Relaxed structures from a DFT study of Cu substituting for Al at the Σ11 (113)[1-10] symmetric tilt grain boundary in L12 Al3Sc

They can include metastable forms and reference structures, such as a clean host or a free molecule. Learned potentials proposed many of the starting structures, and made any amorphous part.

A periodic cell (Al131CuSc44), relaxed in r2SCAN with the first 24 atoms held:
176
Lattice="11.5587 0 0 -2.8897 9.5839 0 0 0 27.6791" pbc="T T T"
Al 4.335 4.705 0
Al 10.114 4.705 0
Sc 1.445 4.833 0
Sc 7.224 4.833 0
Al 0.033 9.565 0
Al 2.856 9.565 0
Al 5.812 9.565 0
Al 8.636 9.565 0
Al -0.01 2.573 1.354
Al 2.9 2.573 1.354
Al 5.769 2.573 1.354
Al 8.679 2.573 1.354
Al 1.445 7.404 1.386
Al 7.224 7.404 1.386
Sc -1.445 7.397 1.471
Sc 4.335 7.397 1.471
Sc -1.445 7.397 26.208
Sc 4.335 7.397 26.208
Al -0.01 2.573 26.325
Al 2.9 2.573 26.325
Al 5.769 2.573 26.325
Al 8.679 2.573 26.325
Al 1.445 7.404 26.293
Al 7.224 7.404 26.293
Sc 4.335 0.412 2.617
Sc 10.115 0.412 2.618
Al 1.446 0.466 2.56
Al 7.226 0.466 2.56
Al 0.01 5.19 2.556
Al 2.885 5.19 2.556
Al 5.788 5.19 2.557
Al 8.664 5.191 2.556
Sc 1.449 3.047 3.836
Sc 7.228 3.048 3.837
Al 10.118 3.05 3.811
Al 4.338 3.05 3.813
Al 0.005 7.845 3.854
Al 2.89 7.845 3.855
Al 5.784 7.844 3.855
Al 8.669 7.845 3.856
Sc -1.442 5.661 5.044
Sc 4.338 5.661 5.048
Al 0.007 0.875 5.073
Al 2.891 0.876 5.072
Al 5.785 0.877 5.071
Al 8.669 0.875 5.071
Al 1.449 5.667 5.053
Al 7.227 5.666 5.058
Al 0.004 3.492 6.306
Al 2.898 3.493 6.31
Al 5.782 3.495 6.309
Al 8.675 3.494 6.306
Al -1.44 8.276 6.318
Sc 1.449 8.282 6.313
Al 4.338 8.278 6.316
Sc 7.226 8.281 6.313
Sc 1.455 1.31 7.541
Al 4.343 1.319 7.531
Sc 7.232 1.31 7.536
Al 10.122 1.317 7.531
Al 0.001 6.095 7.533
Al 2.897 6.098 7.543
Al 5.779 6.098 7.549
Al 8.674 6.096 7.541
Al 1.454 3.924 8.796
Sc 4.338 3.937 8.812
Al 7.229 3.928 8.791
Sc 10.123 3.933 8.803
Al 0.014 8.716 8.781
Al 2.895 8.716 8.782
Al 5.786 8.715 8.78
Al 8.674 8.715 8.781
Al 0.014 1.743 9.99
Al 2.9 1.745 10
Al 5.791 1.744 9.989
Al 8.678 1.75 9.989
Al -1.435 6.541 10.047
Sc 1.44 6.54 9.977
Sc 7.224 6.545 10.013
Al 4.307 6.55 10.107
Sc -1.423 9.172 11.232
Sc 4.356 9.196 11.217
Al 0.023 4.406 11.289
Al 5.798 4.396 11.283
Al 8.665 4.402 11.287
Al 2.889 4.453 11.324
Al 1.503 9.068 11.335
Al 7.233 9.123 11.288
Al 1.467 2.186 12.449
Sc 4.351 2.191 12.37
Al 7.241 2.189 12.447
Sc 10.133 2.199 12.371
Cu 2.898 6.956 12.448
Al 0.092 7.012 12.497
Al 5.716 7.023 12.496
Al 8.682 7.016 12.488
Al 0.037 0.02 13.839
Al 2.849 0.019 13.837
Al 8.634 0.021 13.828
Sc 7.213 4.765 13.833
Al -1.451 4.887 13.836
Al 4.296 4.934 13.797
Al 2.924 9.573 13.801
Sc 1.424 4.729 13.857
Al 2.884 7.03 15.056
Al 1.425 2.175 15.224
Al 7.201 2.179 15.207
Al -0.022 7.005 15.188
Al 5.772 7.012 15.192
Al 8.672 7.013 15.191
Sc 4.315 2.194 15.298
Sc 10.095 2.19 15.307
Al -0.001 4.393 16.392
Al 2.877 4.411 16.373
Al 5.776 4.397 16.379
Al 8.649 4.397 16.388
Al 1.44 9.113 16.368
Al 7.214 9.12 16.391
Sc 4.322 9.173 16.438
Sc -1.453 9.173 16.455
Al -1.45 6.537 17.645
Al 4.322 6.541 17.615
Al -0.009 1.742 17.688
Al 2.879 1.745 17.683
Al 5.771 1.741 17.678
Al 8.654 1.741 17.685
Sc 1.442 6.542 17.659
Sc 7.218 6.538 17.672
Al 1.437 3.924 18.883
Sc 4.325 3.93 18.867
Al 7.214 3.921 18.882
Sc 10.105 3.926 18.875
Al -0.002 8.71 18.899
Al 2.88 8.711 18.893
Al 5.772 8.71 18.898
Al 8.658 8.712 18.903
Sc 1.439 1.306 20.139
Al 4.328 1.315 20.144
Sc 7.216 1.307 20.138
Al 10.106 1.314 20.148
Al -0.006 6.094 20.136
Al 2.884 6.095 20.134
Al 5.768 6.095 20.134
Al 8.664 6.093 20.14
Al -0.006 3.492 21.369
Al 2.886 3.493 21.368
Al 5.772 3.492 21.367
Al 8.665 3.491 21.37
Al -1.45 8.271 21.361
Sc 1.44 8.279 21.366
Al 4.328 8.272 21.358
Sc 7.218 8.278 21.368
Al -0.001 0.873 22.606
Al 2.883 0.874 22.606
Al 5.778 0.874 22.605
Al 8.662 0.873 22.606
Sc -1.449 5.659 22.634
Al 1.441 5.665 22.623
Sc 4.33 5.66 22.632
Al 7.219 5.665 22.624
Sc 1.442 3.047 23.841
Sc 7.221 3.046 23.841
Al -0.001 7.843 23.823
Al 2.885 7.843 23.823
Al 5.778 7.843 23.823
Al 8.665 7.843 23.824
Al 4.331 3.049 23.866
Al 10.111 3.048 23.867
Sc 4.333 0.411 25.06
Sc 10.112 0.411 25.061
Al 1.443 0.466 25.12
Al 7.222 0.466 25.12
Al 0.006 5.189 25.122
Al 2.879 5.191 25.123
Al 5.785 5.188 25.122
Al 8.658 5.19 25.123

A periodic cell (Al131CuSc44), relaxed in r2SCAN with the first 24 atoms held:
176
Lattice="11.5587 0 0 -2.8897 9.5839 0 0 0 27.6791" pbc="T T T"
Al 4.335 4.705 0
Al 10.114 4.705 0
Sc 1.445 4.833 0
Sc 7.224 4.833 0
Al 0.033 9.565 0
Al 2.856 9.565 0
Al 5.812 9.565 0
Al 8.636 9.565 0
Al -0.01 2.573 1.354
Al 2.9 2.573 1.354
Al 5.769 2.573 1.354
Al 8.679 2.573 1.354
Al 1.445 7.404 1.386
Al 7.224 7.404 1.386
Sc -1.445 7.397 1.471
Sc 4.335 7.397 1.471
Sc -1.445 7.397 26.208
Sc 4.335 7.397 26.208
Al -0.01 2.573 26.325
Al 2.9 2.573 26.325
Al 5.769 2.573 26.325
Al 8.679 2.573 26.325
Al 1.445 7.404 26.293
Al 7.224 7.404 26.293
Sc 4.334 0.411 2.616
Sc 10.114 0.411 2.616
Al 1.445 0.463 2.562
Al 7.224 0.464 2.562
Al 0.01 5.19 2.558
Al 2.883 5.191 2.559
Al 5.787 5.19 2.558
Al 8.661 5.191 2.557
Sc 1.446 3.045 3.838
Al 4.335 3.049 3.813
Sc 7.225 3.046 3.836
Al 10.115 3.048 3.811
Al 0.005 7.84 3.856
Al 2.888 7.84 3.856
Al 5.783 7.84 3.856
Al 8.665 7.84 3.857
Sc -1.444 5.656 5.044
Al 0.001 0.87 5.071
Al 2.889 0.87 5.072
Al 5.782 0.871 5.071
Al 8.666 0.871 5.071
Al 1.45 5.663 5.065
Sc 4.336 5.659 5.053
Al 7.221 5.663 5.064
Al -0.002 3.486 6.306
Al 2.893 3.49 6.309
Al 5.779 3.489 6.309
Al 8.672 3.485 6.306
Al -1.444 8.27 6.314
Sc 1.453 8.273 6.314
Al 4.336 8.276 6.305
Sc 7.217 8.273 6.315
Sc 1.447 1.306 7.534
Al 4.341 1.298 7.531
Sc 7.225 1.298 7.537
Al 10.109 1.302 7.534
Al 0.003 6.093 7.536
Al 8.666 6.091 7.536
Al 2.923 6.103 7.588
Al 5.749 6.102 7.588
Al 1.451 3.927 8.787
Sc 4.335 3.906 8.787
Al 7.219 3.925 8.787
Sc 10.114 3.928 8.797
Al 0.008 8.712 8.771
Al 2.921 8.663 8.799
Al 5.751 8.664 8.797
Al 8.663 8.712 8.771
Al 0.004 1.744 9.982
Al 2.888 1.748 9.985
Al 5.783 1.742 9.982
Al 8.668 1.739 9.981
Al -1.444 6.541 10.028
Sc 1.421 6.541 10
Cu 4.334 6.531 10.014
Sc 7.248 6.542 9.999
Al 2.917 4.447 11.247
Al 5.753 4.448 11.247
Sc -1.444 9.179 11.22
Sc 4.336 9.199 11.23
Al 0.013 4.401 11.277
Al 8.658 4.403 11.278
Al 1.454 9.125 11.272
Al 7.217 9.122 11.269
Al 1.453 2.2 12.433
Sc 4.338 2.211 12.361
Al 7.223 2.206 12.435
Sc 10.115 2.197 12.362
Al 2.931 7.004 12.415
Al 5.739 7.004 12.416
Al 0.003 7.022 12.478
Al 8.668 7.021 12.477
Al 0.037 0.03 13.832
Al 2.853 0.031 13.831
Al 5.812 0.031 13.823
Al 8.631 0.029 13.822
Sc 1.452 4.766 13.822
Sc 7.218 4.769 13.823
Al -1.445 4.89 13.832
Al 4.334 4.892 13.844
Al 1.439 2.19 15.21
Al 7.218 2.192 15.21
Al -0.011 7.021 15.182
Al 2.896 7.024 15.16
Al 5.771 7.025 15.161
Al 8.677 7.021 15.182
Sc 4.329 2.196 15.304
Sc 10.108 2.198 15.303
Al 0.009 4.405 16.38
Al 2.88 4.409 16.379
Al 5.785 4.407 16.379
Al 8.656 4.407 16.383
Al 1.443 9.126 16.383
Al 7.221 9.126 16.383
Sc 4.332 9.182 16.441
Sc -1.447 9.183 16.45
Al -1.446 6.545 17.64
Al 4.333 6.547 17.63
Al 8.663 1.75 17.683
Al 0 1.751 17.683
Al 2.885 1.751 17.684
Al 5.78 1.751 17.682
Sc 1.444 6.547 17.666
Sc 7.222 6.547 17.666
Al 1.443 3.929 18.882
Sc 4.333 3.935 18.871
Al 7.222 3.929 18.882
Sc 10.112 3.934 18.872
Al 0.001 8.718 18.901
Al 2.886 8.719 18.898
Al 5.779 8.719 18.898
Al 8.664 8.718 18.901
Sc 1.444 1.313 20.138
Al 4.333 1.32 20.146
Sc 7.223 1.314 20.138
Al 10.112 1.32 20.146
Al -0.003 6.099 20.137
Al 2.89 6.101 20.136
Al 5.775 6.101 20.135
Al 8.669 6.1 20.138
Al -0.002 3.497 21.369
Al 2.89 3.497 21.369
Al 5.777 3.497 21.368
Al 8.669 3.497 21.369
Al -1.446 8.276 21.36
Sc 1.444 8.283 21.368
Al 4.333 8.277 21.359
Sc 7.222 8.283 21.368
Al 0.003 0.877 22.606
Al 2.886 0.878 22.606
Al 5.782 0.877 22.606
Al 8.665 0.877 22.606
Sc -1.446 5.663 22.634
Al 1.444 5.668 22.624
Sc 4.333 5.663 22.633
Al 7.223 5.669 22.625
Sc 1.444 3.049 23.841
Sc 7.223 3.049 23.841
Al 0.002 7.846 23.823
Al 2.887 7.845 23.823
Al 5.781 7.846 23.823
Al 8.666 7.845 23.824
Al 4.333 3.051 23.866
Al 10.113 3.051 23.867
Sc 4.335 0.412 25.061
Sc 10.114 0.412 25.061
Al 1.445 0.467 25.121
Al 7.224 0.467 25.12
Al 0.008 5.19 25.123
Al 2.88 5.191 25.123
Al 5.787 5.19 25.123
Al 8.659 5.191 25.123

A periodic cell (Al131CuSc44), relaxed in r2SCAN with the first 24 atoms held:
176
Lattice="11.5587 0 0 -2.8897 9.5839 0 0 0 27.6791" pbc="T T T"
Al 4.335 4.705 0
Al 10.114 4.705 0
Sc 1.445 4.833 0
Sc 7.224 4.833 0
Al 0.033 9.565 0
Al 2.856 9.565 0
Al 5.812 9.565 0
Al 8.636 9.565 0
Al -0.01 2.573 1.354
Al 2.9 2.573 1.354
Al 5.769 2.573 1.354
Al 8.679 2.573 1.354
Al 1.445 7.404 1.386
Al 7.224 7.404 1.386
Sc -1.445 7.397 1.471
Sc 4.335 7.397 1.471
Sc -1.445 7.397 26.208
Sc 4.335 7.397 26.208
Al -0.01 2.573 26.325
Al 2.9 2.573 26.325
Al 5.769 2.573 26.325
Al 8.679 2.573 26.325
Al 1.445 7.404 26.293
Al 7.224 7.404 26.293
Sc 4.333 0.413 2.619
Sc 10.114 0.412 2.616
Al 1.446 0.465 2.564
Al 7.223 0.466 2.559
Al 0.008 5.19 2.556
Al 2.882 5.191 2.556
Al 5.786 5.19 2.556
Al 8.661 5.19 2.554
Sc 1.447 3.049 3.84
Sc 7.223 3.048 3.839
Al 10.114 3.048 3.81
Al 4.334 3.052 3.811
Al 0.002 7.845 3.857
Al 2.885 7.846 3.856
Al 5.78 7.844 3.852
Al 8.666 7.844 3.853
Sc -1.449 5.66 5.043
Sc 4.332 5.661 5.046
Al 7.222 5.668 5.05
Al 0.004 0.874 5.07
Al 2.89 0.879 5.081
Al 5.78 0.878 5.074
Al 8.668 0.873 5.065
Al 1.442 5.671 5.056
Al -0.004 3.492 6.308
Al 2.891 3.496 6.314
Al 5.774 3.491 6.318
Al 8.665 3.494 6.309
Al -1.446 8.275 6.316
Sc 1.445 8.291 6.317
Al 4.331 8.278 6.318
Sc 7.22 8.28 6.308
Sc 1.446 1.311 7.537
Sc 7.236 1.307 7.511
Al 10.11 1.314 7.529
Al -0.008 6.1 7.537
Al 2.886 6.114 7.538
Al 5.776 6.092 7.535
Al 8.661 6.09 7.538
Al 4.363 1.33 7.595
Al 1.438 3.926 8.791
Al 7.183 3.871 8.822
Sc 10.099 3.926 8.799
Sc 4.315 3.954 8.792
Al -0.011 8.713 8.765
Al 5.772 8.721 8.772
Al 8.665 8.714 8.771
Al 2.882 8.78 8.799
Al -0.005 1.748 9.983
Al 2.931 1.75 9.983
Cu 5.769 1.738 9.975
Al 8.604 1.742 9.98
Al -1.45 6.544 10.025
Al 4.328 6.548 10.024
Sc 7.216 6.537 9.999
Sc 1.441 6.556 10
Sc -1.442 9.185 11.216
Al 1.471 9.178 11.237
Sc 4.345 9.16 11.227
Al -0.004 4.404 11.279
Al 2.877 4.401 11.273
Al 5.78 4.359 11.251
Al 8.664 4.412 11.282
Al 7.22 9.123 11.274
Al 1.429 2.194 12.434
Sc 4.316 2.208 12.383
Al 7.181 2.184 12.364
Sc 10.089 2.193 12.358
Al -0.004 7.03 12.473
Al 2.889 7.028 12.48
Al 5.769 7.001 12.476
Al 8.677 7.017 12.477
Al 0.031 0.025 13.831
Al 2.854 0.024 13.827
Al 5.81 0.026 13.821
Al 8.629 0.019 13.825
Sc 7.219 4.75 13.819
Sc 1.446 4.762 13.828
Al -1.447 4.888 13.825
Al 4.333 4.888 13.831
Al 1.45 2.183 15.208
Al 7.228 2.171 15.175
Al -0.009 7.018 15.181
Al 2.899 7.013 15.186
Al 5.77 7.011 15.183
Al 8.674 7.013 15.182
Sc 4.337 2.19 15.307
Sc 10.118 2.192 15.3
Al 0.011 4.397 16.383
Al 2.883 4.399 16.386
Al 5.792 4.395 16.382
Al 8.658 4.396 16.379
Al 1.446 9.121 16.389
Al 7.223 9.121 16.385
Sc -1.446 9.176 16.448
Sc 4.334 9.176 16.446
Al -1.445 6.538 17.638
Al 4.336 6.539 17.641
Al 0.004 1.745 17.683
Al 2.887 1.743 17.684
Al 5.785 1.744 17.681
Al 8.666 1.743 17.678
Sc 1.445 6.54 17.668
Sc 7.225 6.54 17.669
Al 1.445 3.922 18.883
Sc 4.336 3.927 18.873
Al 7.225 3.923 18.882
Sc 10.114 3.927 18.871
Al 0.002 8.712 18.901
Al 2.887 8.713 18.901
Al 5.782 8.712 18.9
Al 8.666 8.713 18.901
Sc 1.446 1.308 20.139
Al 4.336 1.315 20.146
Sc 7.225 1.308 20.137
Al 10.115 1.315 20.145
Al -0.002 6.094 20.137
Al 2.891 6.094 20.138
Al 5.778 6.095 20.137
Al 8.671 6.094 20.138
Al -0.001 3.492 21.369
Al 2.892 3.492 21.369
Al 5.778 3.492 21.369
Al 8.671 3.492 21.369
Al -1.445 8.272 21.36
Sc 1.444 8.278 21.369
Al 4.334 8.272 21.36
Sc 7.224 8.279 21.368
Al 0.004 0.874 22.606
Al 2.887 0.874 22.607
Al 5.783 0.874 22.606
Al 8.667 0.874 22.606
Sc -1.445 5.66 22.633
Al 1.445 5.665 22.625
Sc 4.335 5.659 22.633
Al 7.225 5.665 22.625
Sc 1.445 3.047 23.841
Sc 7.224 3.047 23.841
Al 0.002 7.844 23.823
Al 2.888 7.843 23.824
Al 5.782 7.844 23.824
Al 8.667 7.843 23.824
Al 4.334 3.048 23.866
Al 10.114 3.048 23.866
Sc 4.335 0.411 25.061
Sc 10.114 0.411 25.061
Al 1.445 0.466 25.119
Al 7.224 0.466 25.12
Al 0.008 5.188 25.123
Al 2.881 5.19 25.123
Al 5.787 5.188 25.123
Al 8.66 5.19 25.123

A periodic cell (Al131CuSc44), relaxed in r2SCAN with the first 24 atoms held:
176
Lattice="11.5587 0 0 -2.8897 9.5839 0 0 0 27.6791" pbc="T T T"
Al 4.335 4.705 0
Al 10.114 4.705 0
Sc 1.445 4.833 0
Sc 7.224 4.833 0
Al 0.033 9.565 0
Al 2.856 9.565 0
Al 5.812 9.565 0
Al 8.636 9.565 0
Al -0.01 2.573 1.354
Al 2.9 2.573 1.354
Al 5.769 2.573 1.354
Al 8.679 2.573 1.354
Al 1.445 7.404 1.386
Al 7.224 7.404 1.386
Sc -1.445 7.397 1.471
Sc 4.335 7.397 1.471
Sc -1.445 7.397 26.208
Sc 4.335 7.397 26.208
Al -0.01 2.573 26.325
Al 2.9 2.573 26.325
Al 5.769 2.573 26.325
Al 8.679 2.573 26.325
Al 1.445 7.404 26.293
Al 7.224 7.404 26.293
Sc 4.334 0.412 2.617
Sc 10.113 0.412 2.617
Al 1.445 0.466 2.559
Al 7.224 0.466 2.56
Al 0.009 5.189 2.555
Al 2.883 5.19 2.555
Al 5.788 5.189 2.555
Al 8.662 5.19 2.555
Sc 1.446 3.047 3.837
Al 4.335 3.049 3.813
Sc 7.225 3.047 3.837
Al 10.114 3.049 3.812
Al 0.003 7.844 3.854
Al 2.888 7.844 3.855
Al 5.782 7.844 3.854
Al 8.667 7.844 3.855
Sc -1.444 5.66 5.043
Sc 4.336 5.66 5.044
Al 0.004 0.875 5.071
Al 2.887 0.875 5.072
Al 5.783 0.875 5.072
Al 8.666 0.874 5.072
Al 1.446 5.666 5.054
Al 7.226 5.666 5.053
Al 0 3.493 6.31
Al 2.892 3.493 6.31
Al 5.779 3.493 6.309
Al 8.671 3.493 6.31
Al -1.443 8.274 6.317
Sc 1.445 8.28 6.309
Al 4.335 8.275 6.317
Sc 7.225 8.28 6.309
Sc 1.447 1.308 7.54
Al 4.335 1.316 7.531
Sc 7.224 1.31 7.539
Al 10.115 1.316 7.53
Al -0.001 6.096 7.54
Al 2.891 6.095 7.54
Al 5.779 6.094 7.54
Al 8.672 6.095 7.54
Al 1.45 3.922 8.803
Sc 4.335 3.931 8.807
Al 7.22 3.923 8.801
Sc 10.115 3.929 8.807
Al 0.005 8.713 8.776
Al 2.887 8.715 8.774
Al 5.785 8.714 8.774
Al 8.667 8.712 8.777
Al 0.004 1.742 9.991
Al 2.89 1.746 9.999
Al 5.781 1.747 9.996
Al 8.669 1.743 9.991
Al -1.444 6.538 10.037
Sc 1.45 6.54 10.01
Al 4.335 6.544 10.026
Sc 7.22 6.538 10.01
Sc -1.443 9.173 11.227
Sc 4.336 9.179 11.22
Al 0.017 4.397 11.293
Al 2.92 4.412 11.339
Al 5.75 4.412 11.34
Al 8.656 4.398 11.292
Al 1.451 9.116 11.293
Al 7.22 9.115 11.295
Sc 4.338 2.177 12.383
Sc 10.116 2.192 12.37
Al 1.454 2.191 12.453
Al 7.222 2.189 12.455
Al 0.001 7.011 12.489
Al 2.927 6.988 12.5
Al 5.744 6.99 12.499
Al 8.67 7.01 12.489
Al 0.035 0.022 13.839
Al 2.852 0.017 13.837
Al 5.818 0.008 13.839
Al 8.63 0.012 13.838
Sc 1.448 4.76 13.839
Sc 7.222 4.76 13.838
Al -1.444 4.881 13.837
Cu 4.335 5.109 13.838
Al 1.446 2.19 15.223
Al 7.214 2.189 15.219
Al -0.001 7.009 15.188
Al 2.927 6.988 15.178
Al 5.742 6.99 15.176
Al 8.669 7.011 15.188
Sc 4.33 2.178 15.293
Sc 10.108 2.192 15.306
Al 2.916 4.413 16.34
Al 5.748 4.411 16.336
Al 0.015 4.397 16.384
Al 8.652 4.398 16.385
Al 1.449 9.115 16.382
Al 7.217 9.114 16.38
Sc -1.446 9.174 16.45
Sc 4.333 9.179 16.456
Al -1.446 6.538 17.64
Al -0.001 1.742 17.685
Al 2.887 1.746 17.679
Al 5.777 1.748 17.68
Al 8.666 1.743 17.687
Sc 1.448 6.54 17.667
Al 4.333 6.544 17.651
Sc 7.218 6.538 17.666
Al 1.448 3.922 18.874
Sc 4.333 3.931 18.87
Al 7.218 3.923 18.876
Sc 10.113 3.929 18.871
Al 0.002 8.713 18.9
Al 2.884 8.715 18.902
Al 5.782 8.713 18.903
Al 8.664 8.712 18.901
Sc 1.445 1.309 20.137
Al 4.333 1.317 20.147
Sc 7.222 1.311 20.138
Al 10.113 1.317 20.148
Al -0.004 6.096 20.137
Al 2.889 6.094 20.137
Al 5.777 6.094 20.137
Al 8.669 6.095 20.137
Al -0.002 3.494 21.367
Al 2.89 3.493 21.368
Al 5.777 3.494 21.368
Al 8.669 3.494 21.368
Al -1.446 8.273 21.36
Sc 1.443 8.279 21.369
Al 4.333 8.274 21.36
Sc 7.223 8.28 21.369
Al 0.003 0.875 22.607
Al 2.886 0.876 22.607
Al 5.782 0.875 22.606
Al 8.665 0.875 22.607
Sc -1.446 5.661 22.635
Al 1.444 5.666 22.625
Sc 4.333 5.66 22.634
Al 7.224 5.666 22.625
Sc 1.444 3.048 23.841
Sc 7.223 3.048 23.841
Al 0.001 7.845 23.824
Al 2.887 7.843 23.824
Al 5.78 7.844 23.823
Al 8.667 7.844 23.824
Al 4.334 3.049 23.865
Al 10.113 3.049 23.866
Sc 4.335 0.411 25.061
Sc 10.114 0.411 25.061
Al 1.445 0.467 25.12
Al 7.224 0.467 25.12
Al 0.008 5.189 25.123
Al 2.88 5.191 25.123
Al 5.787 5.188 25.123
Al 8.66 5.191 25.123

A periodic cell (Al131CuSc44), relaxed in r2SCAN with the first 24 atoms held:
176
Lattice="11.5587 0 0 -2.8897 9.5839 0 0 0 27.6791" pbc="T T T"
Al 4.335 4.705 0
Al 10.114 4.705 0
Sc 1.445 4.833 0
Sc 7.224 4.833 0
Al 0.033 9.565 0
Al 2.856 9.565 0
Al 5.812 9.565 0
Al 8.636 9.565 0
Al -0.01 2.573 1.354
Al 2.9 2.573 1.354
Al 5.769 2.573 1.354
Al 8.679 2.573 1.354
Al 1.445 7.404 1.386
Al 7.224 7.404 1.386
Sc -1.445 7.397 1.471
Sc 4.335 7.397 1.471
Sc -1.445 7.397 26.208
Sc 4.335 7.397 26.208
Al -0.01 2.573 26.325
Al 2.9 2.573 26.325
Al 5.769 2.573 26.325
Al 8.679 2.573 26.325
Al 1.445 7.404 26.293
Al 7.224 7.404 26.293
Sc 4.333 0.411 2.616
Sc 10.111 0.412 2.617
Al 1.443 0.466 2.56
Al 7.223 0.466 2.561
Al 0.006 5.19 2.556
Al 2.881 5.191 2.555
Al 5.786 5.19 2.556
Al 8.66 5.191 2.556
Sc 1.442 3.049 3.837
Al 4.333 3.05 3.811
Sc 7.222 3.049 3.838
Al 10.111 3.049 3.814
Al 0.001 7.845 3.855
Al 2.885 7.845 3.855
Al 5.779 7.845 3.854
Al 8.664 7.845 3.853
Sc -1.449 5.661 5.044
Sc 4.331 5.661 5.046
Al -0.001 0.876 5.069
Al 2.884 0.875 5.07
Al 5.78 0.876 5.072
Al 8.662 0.877 5.073
Al 1.441 5.668 5.055
Al 7.221 5.668 5.051
Al -0.011 3.493 6.308
Al 2.883 3.494 6.304
Al 5.774 3.494 6.31
Al 8.66 3.497 6.316
Al -1.447 8.277 6.314
Sc 1.444 8.282 6.312
Al 4.332 8.278 6.316
Sc 7.22 8.28 6.31
Sc 1.441 1.312 7.536
Al 4.331 1.315 7.534
Sc 7.217 1.314 7.543
Al 10.106 1.319 7.528
Al -0.008 6.098 7.54
Al 2.892 6.098 7.543
Al 5.772 6.092 7.544
Al 8.666 6.098 7.538
Al 1.436 3.927 8.793
Sc 4.318 3.926 8.778
Al 7.187 3.932 8.843
Sc 10.097 3.933 8.807
Al -0.002 8.717 8.773
Al 2.889 8.716 8.782
Al 5.775 8.712 8.774
Al 8.665 8.722 8.771
Al 8.667 1.735 9.983
Al -0.008 1.75 9.989
Al 2.884 1.756 9.991
Al 5.777 1.79 10.011
Al -1.452 6.54 10.036
Sc 1.444 6.546 10.007
Sc 7.233 6.562 9.986
Al 4.361 6.485 10.066
Sc -1.45 9.18 11.222
Sc 4.334 9.172 11.222
Al -0.001 4.402 11.282
Al 2.924 4.406 11.277
Cu 5.784 4.399 11.279
Al 8.583 4.401 11.281
Al 1.444 9.136 11.274
Al 7.215 9.12 11.287
Al 1.429 2.194 12.439
Sc 4.317 2.198 12.382
Al 7.183 2.237 12.406
Sc 10.089 2.201 12.367
Al 5.775 6.939 12.443
Al -0.008 7.018 12.482
Al 2.889 7.025 12.486
Al 8.665 7.009 12.478
Al 0.033 0.026 13.834
Al 2.852 0.024 13.834
Al 5.817 0.023 13.828
Al 8.632 0.018 13.822
Sc 1.453 4.761 13.827
Al -1.443 4.888 13.83
Al 4.361 4.876 13.78
Sc 7.235 4.757 13.855
Al 1.458 2.183 15.212
Al 7.238 2.175 15.194
Al -0.003 7.015 15.188
Al 2.907 7.007 15.186
Al 5.774 7.015 15.167
Al 8.686 7.011 15.187
Sc 4.349 2.19 15.302
Sc 10.125 2.193 15.304
Al 0.019 4.397 16.385
Al 2.892 4.399 16.379
Al 5.795 4.397 16.381
Al 8.668 4.396 16.389
Al 1.451 9.119 16.389
Al 7.229 9.119 16.382
Sc -1.442 9.176 16.45
Sc 4.34 9.174 16.445
Al -1.439 6.538 17.644
Al 4.342 6.538 17.638
Al 0.009 1.744 17.686
Al 2.894 1.743 17.683
Al 5.791 1.744 17.683
Al 8.672 1.742 17.683
Sc 1.451 6.539 17.669
Sc 7.229 6.538 17.666
Al 1.451 3.921 18.882
Sc 4.341 3.928 18.871
Al 7.231 3.922 18.884
Sc 10.12 3.926 18.874
Al 0.007 8.712 18.901
Al 2.891 8.713 18.9
Al 5.786 8.711 18.9
Al 8.67 8.712 18.901
Sc 1.45 1.308 20.139
Al 4.34 1.314 20.146
Sc 7.229 1.307 20.139
Al 10.119 1.314 20.147
Al 0.003 6.094 20.138
Al 2.896 6.094 20.137
Al 5.783 6.094 20.137
Al 8.675 6.094 20.139
Al 0.003 3.492 21.37
Al 2.896 3.491 21.37
Al 5.782 3.492 21.369
Al 8.674 3.492 21.37
Al -1.441 8.272 21.361
Sc 1.448 8.278 21.368
Al 4.338 8.272 21.36
Sc 7.227 8.278 21.369
Al 0.006 0.874 22.607
Al 2.89 0.874 22.607
Al 5.785 0.874 22.606
Al 8.67 0.874 22.607
Sc -1.442 5.66 22.635
Al 1.448 5.665 22.625
Sc 4.338 5.66 22.633
Al 7.227 5.665 22.625
Sc 1.447 3.047 23.841
Sc 7.226 3.047 23.841
Al 0.004 7.844 23.824
Al 2.889 7.843 23.824
Al 5.783 7.844 23.824
Al 8.669 7.843 23.824
Al 4.336 3.048 23.866
Al 10.116 3.048 23.867
Sc 4.336 0.411 25.061
Sc 10.116 0.411 25.061
Al 1.446 0.466 25.12
Al 7.226 0.466 25.12
Al 0.01 5.189 25.123
Al 2.882 5.19 25.123
Al 5.789 5.188 25.123
Al 8.661 5.19 25.124
